Relaxed crystal structures

KCdGeAs2 (P-1), relaxed in r2SCAN:
{"group": "P-1", "cell": {"a": 8.094, "b": 8.468, "c": 8.75, "alpha": 70.83, "beta": 75.3, "gamma": 73.6}, "sites": [["K", "2i", 0.0424, 0.2346, 0.1795], ["K", "2i", 0.0585, 0.197, 0.6907], ["Cd", "2i", 0.4697, 0.8249, 0.6677], ["Cd", "2i", 0.4928, 0.8994, 0.1871], ["Ge", "2i", 0.3419, 0.5505, 0.5262], ["Ge", "2i", 0.4553, 0.5863, 0.0984], ["As", "2i", 0.2554, 0.4447, 0.3325], ["As", "2i", 0.2586, 0.8668, 0.464], ["As", "2i", 0.2748, 0.4063, 0.8195], ["As", "2i", 0.2959, 0.8724, 0.9651]]}

RbCdGeAs2 (P-1), relaxed in r2SCAN:
{"group": "P-1", "cell": {"a": 8.392, "b": 8.543, "c": 8.799, "alpha": 70.97, "beta": 75.52, "gamma": 73.36}, "sites": [["Rb", "2i", 0.0473, 0.2318, 0.1799], ["Rb", "2i", 0.0602, 0.1972, 0.6877], ["Cd", "2i", 0.4667, 0.8214, 0.6705], ["Cd", "2i", 0.4942, 0.8988, 0.1883], ["Ge", "2i", 0.3476, 0.5504, 0.5249], ["Ge", "2i", 0.4579, 0.5864, 0.098], ["As", "2i", 0.2665, 0.446, 0.3301], ["As", "2i", 0.2682, 0.8639, 0.4631], ["As", "2i", 0.2834, 0.407, 0.8163], ["As", "2i", 0.3055, 0.8718, 0.9649]]}

NaCdGeAs2 (P-1), relaxed in r2SCAN:
{"group": "P-1", "cell": {"a": 7.433, "b": 8.501, "c": 8.656, "alpha": 69.2, "beta": 76.38, "gamma": 77.82}, "sites": [["Na", "2i", -0.0066, 0.2807, 0.1794], ["Na", "2i", 0.0223, 0.1995, 0.7327], ["Cd", "2i", 0.4812, 0.8261, 0.6552], ["Cd", "2i", 0.4854, 0.8999, 0.1857], ["Ge", "2i", 0.3308, 0.5397, 0.5282], ["Ge", "2i", 0.4502, 0.5839, 0.096], ["As", "2i", 0.2328, 0.4292, 0.3376], ["As", "2i", 0.235, 0.8494, 0.4645], ["As", "2i", 0.2605, 0.3844, 0.8293], ["As", "2i", 0.2842, 0.8599, 0.9519]]}
